Relaxed structures: Na2MnTeO6

In Na2MnTeO6, one Mn atom in 4 was replaced by V, Cr or Fe. All runs used one cell of 40 atoms, in which the atoms and the lattice relaxed.

Na2MnTeO6 (R3), spin-polarized, relaxed in r2SCAN+rVV10:
{"group": "R3", "cell": {"a": 5.096, "c": 15.704}, "sites": [["Mn", "3a", 0, 0, 0.4755], ["Na", "3a", 0, 0, 0.2811], ["Na", "3a", 0, 0, 0.9976], ["O", "9b", 0.0109, 0.3878, 0.0692], ["O", "9b", 0.0515, 0.7147, 0.5399], ["Te", "3a", 0, 0, 0.8006]]}

V substituting for Mn in Na2MnTeO6 (R3), 1 in 4, spin-polarized, relaxed in r2SCAN:
{"group": "R3", "cell": {"a": 10.262, "c": 15.808}, "sites": [["Mn", "9b", 0.1669, 0.3341, 0.8583], ["Na", "3a", 0, 0, 0.003], ["Na", "3a", 0, 0, 0.7192], ["Na", "9b", 0.1672, 0.3366, 0.0533], ["Na", "9b", 0.1674, 0.8294, 0.334], ["O", "9b", 0.0061, 0.3122, 0.9297], ["O", "9b", 0.007, 0.8131, 0.9307], ["O", "9b", 0.0254, 0.6671, 0.4614], ["O", "9b", 0.0324, 0.8671, 0.5986], ["O", "9b", 0.0362, 0.1727, 0.4581], ["O", "9b", 0.1433, 0.4761, 0.4609], ["O", "9b", 0.1644, 0.0235, 0.1277], ["O", "9b", 0.1716, 0.1446, 0.2639], ["Te", "3a", 0, 0, 0.1997], ["Te", "9b", 0.1684, 0.8312, 0.5328], ["V", "3a", 0, 0, 0.5225]]}

V substituting for Mn in Na2MnTeO6 (R3), 1 in 4, spin-polarized, relaxed in PBEsol:
{"group": "R3", "cell": {"a": 10.283, "c": 15.888}, "sites": [["Mn", "9b", 0.1671, 0.3345, 0.8584], ["Na", "3a", 0, 0, 0.0023], ["Na", "3a", 0, 0, 0.7211], ["Na", "9b", 0.1671, 0.337, 0.0545], ["Na", "9b", 0.1674, 0.8286, 0.3327], ["O", "9b", 0.0011, 0.1922, 0.794], ["O", "9b", 0.0011, 0.6931, 0.7947], ["O", "9b", 0.0078, 0.3129, 0.9297], ["O", "9b", 0.0087, 0.8135, 0.9309], ["O", "9b", 0.0331, 0.8703, 0.5986], ["O", "9b", 0.0373, 0.1703, 0.4578], ["O", "9b", 0.1658, 0.025, 0.1277], ["O", "9b", 0.1733, 0.1451, 0.2639], ["Te", "3a", 0, 0, 0.1997], ["Te", "9b", 0.1687, 0.8309, 0.5329], ["V", "3a", 0, 0, 0.5224]]}

V substituting for Mn in Na2MnTeO6 (R3), 1 in 4, spin-polarized, relaxed in r2SCAN+rVV10:
{"group": "R3", "cell": {"a": 10.236, "c": 15.665}, "sites": [["Mn", "9b", 0.1669, 0.3342, 0.8581], ["Na", "3a", 0, 0, 0.0034], ["Na", "3a", 0, 0, 0.719], ["Na", "9b", 0.1671, 0.3365, 0.0531], ["Na", "9b", 0.1675, 0.8291, 0.3343], ["O", "9b", 0.0064, 0.3127, 0.9303], ["O", "9b", 0.0072, 0.8136, 0.9313], ["O", "9b", 0.0252, 0.6671, 0.4608], ["O", "9b", 0.0321, 0.8669, 0.5992], ["O", "9b", 0.0359, 0.1727, 0.4574], ["O", "9b", 0.1435, 0.4764, 0.4603], ["O", "9b", 0.1644, 0.0233, 0.1271], ["O", "9b", 0.1718, 0.1451, 0.2644], ["Te", "3a", 0, 0, 0.1999], ["Te", "9b", 0.1685, 0.8312, 0.5331], ["V", "3a", 0, 0, 0.5223]]}

Cr substituting for Mn in Na2MnTeO6 (R3), 1 in 4, spin-polarized, relaxed in r2SCAN:
{"group": "R3", "cell": {"a": 10.237, "c": 15.835}, "sites": [["Cr", "3a", 0, 0, 0.524], ["Mn", "9b", 0.1668, 0.3338, 0.8581], ["Na", "3a", 0, 0, 0.0024], ["Na", "3a", 0, 0, 0.7194], ["Na", "9b", 0.1669, 0.3351, 0.0529], ["Na", "9b", 0.1669, 0.8313, 0.3347], ["O", "9b", 0.0056, 0.3118, 0.9299], ["O", "9b", 0.0061, 0.812, 0.9304], ["O", "9b", 0.0255, 0.6678, 0.4611], ["O", "9b", 0.0275, 0.864, 0.598], ["O", "9b", 0.0315, 0.1706, 0.4591], ["O", "9b", 0.1429, 0.4751, 0.4609], ["O", "9b", 0.1647, 0.0238, 0.1275], ["O", "9b", 0.1718, 0.1445, 0.2637], ["Te", "3a", 0, 0, 0.1994], ["Te", "9b", 0.1674, 0.8323, 0.5327]]}

Cr substituting for Mn in Na2MnTeO6 (R3), 1 in 4, spin-polarized, relaxed in PBEsol:
{"group": "R3", "cell": {"a": 10.257, "c": 15.916}, "sites": [["Cr", "3a", 0, 0, 0.5241], ["Mn", "9b", 0.1667, 0.3338, 0.8583], ["Na", "3a", 0, 0, 0.0015], ["Na", "3a", 0, 0, 0.7206], ["Na", "9b", 0.167, 0.8312, 0.3336], ["Na", "9b", 0.167, 0.3354, 0.0541], ["O", "9b", 0.0002, 0.192, 0.7942], ["O", "9b", 0.0003, 0.6926, 0.7944], ["O", "9b", 0.007, 0.3121, 0.9299], ["O", "9b", 0.0076, 0.8124, 0.9304], ["O", "9b", 0.0272, 0.8655, 0.5979], ["O", "9b", 0.0317, 0.169, 0.4592], ["O", "9b", 0.166, 0.0251, 0.1276], ["O", "9b", 0.1732, 0.1449, 0.2636], ["Te", "3a", 0, 0, 0.1994], ["Te", "9b", 0.1674, 0.8323, 0.5326]]}

Cr substituting for Mn in Na2MnTeO6 (R3), 1 in 4, spin-polarized, relaxed in r2SCAN+rVV10:
{"group": "R3", "cell": {"a": 10.211, "c": 15.693}, "sites": [["Cr", "3a", 0, 0, 0.5237], ["Mn", "9b", 0.1668, 0.3338, 0.8579], ["Na", "3a", 0, 0, 0.0028], ["Na", "3a", 0, 0, 0.7191], ["Na", "9b", 0.1669, 0.3351, 0.0526], ["Na", "9b", 0.167, 0.8312, 0.3352], ["O", "9b", 0.0058, 0.3123, 0.9304], ["O", "9b", 0.0063, 0.8125, 0.931], ["O", "9b", 0.0253, 0.6678, 0.4605], ["O", "9b", 0.0271, 0.8637, 0.5986], ["O", "9b", 0.0311, 0.1706, 0.4585], ["O", "9b", 0.1431, 0.4754, 0.4603], ["O", "9b", 0.1647, 0.0236, 0.1269], ["O", "9b", 0.1719, 0.145, 0.2642], ["Te", "3a", 0, 0, 0.1996], ["Te", "9b", 0.1675, 0.8324, 0.5329]]}

Fe substituting for Mn in Na2MnTeO6 (R3), 1 in 4, spin-polarized, relaxed in r2SCAN:
{"group": "R3", "cell": {"a": 10.248, "c": 15.828}, "sites": [["Fe", "3a", 0, 0, 0.5223], ["Mn", "9b", 0.1667, 0.8331, 0.8582], ["Na", "3a", 0, 0, 0.0025], ["Na", "3a", 0, 0, 0.7186], ["Na", "9b", 0.1664, 0.833, 0.0529], ["Na", "9b", 0.1674, 0.8323, 0.3345], ["O", "9b", 0.0059, 0.3114, 0.93], ["O", "9b", 0.0061, 0.8123, 0.9305], ["O", "9b", 0.026, 0.6682, 0.4613], ["O", "9b", 0.0275, 0.8623, 0.5983], ["O", "9b", 0.0301, 0.1731, 0.459], ["O", "9b", 0.1432, 0.4757, 0.4611], ["O", "9b", 0.1647, 0.0244, 0.1275], ["O", "9b", 0.1717, 0.1444, 0.2638], ["Te", "3a", 0, 0, 0.1995], ["Te", "9b", 0.1676, 0.3353, 0.5328]]}

Fe substituting for Mn in Na2MnTeO6 (R3), 1 in 4, spin-polarized, relaxed in PBEsol:
{"group": "R3", "cell": {"a": 10.233, "c": 15.917}, "sites": [["Fe", "3a", 0, 0, 0.5265], ["Mn", "9b", 0.1668, 0.3336, 0.858], ["Na", "3a", 0, 0, 0.0012], ["Na", "3a", 0, 0, 0.7206], ["Na", "9b", 0.167, 0.8318, 0.3336], ["Na", "9b", 0.1673, 0.3358, 0.054], ["O", "9b", 0.0001, 0.6925, 0.7938], ["O", "9b", 0.0068, 0.8113, 0.9302], ["O", "9b", 0.0073, 0.3118, 0.9302], ["O", "9b", 0.0249, 0.8663, 0.5978], ["O", "9b", 0.0285, 0.1643, 0.4609], ["O", "9b", 0.1399, 0.4726, 0.46], ["O", "9b", 0.1661, 0.025, 0.1274], ["O", "9b", 0.1733, 0.1453, 0.2634], ["Te", "3a", 0, 0, 0.1991], ["Te", "9b", 0.1666, 0.3333, 0.5325]]}

Fe substituting for Mn in Na2MnTeO6 (R3), 1 in 4, spin-polarized, relaxed in r2SCAN+rVV10:
{"group": "R3", "cell": {"a": 10.221, "c": 15.687}, "sites": [["Fe", "3a", 0, 0, 0.522], ["Mn", "9b", 0.1666, 0.833, 0.858], ["Na", "3a", 0, 0, 0.0029], ["Na", "3a", 0, 0, 0.7184], ["Na", "9b", 0.1664, 0.8331, 0.0526], ["Na", "9b", 0.1675, 0.8321, 0.335], ["O", "9b", 0.0062, 0.3119, 0.9306], ["O", "9b", 0.0063, 0.8127, 0.9311], ["O", "9b", 0.0258, 0.6683, 0.4606], ["O", "9b", 0.0271, 0.8621, 0.5989], ["O", "9b", 0.0297, 0.173, 0.4584], ["O", "9b", 0.1434, 0.476, 0.4605], ["O", "9b", 0.1648, 0.0242, 0.1269], ["O", "9b", 0.1719, 0.1449, 0.2644], ["Te", "3a", 0, 0, 0.1997], ["Te", "9b", 0.1675, 0.3353, 0.5331]]}
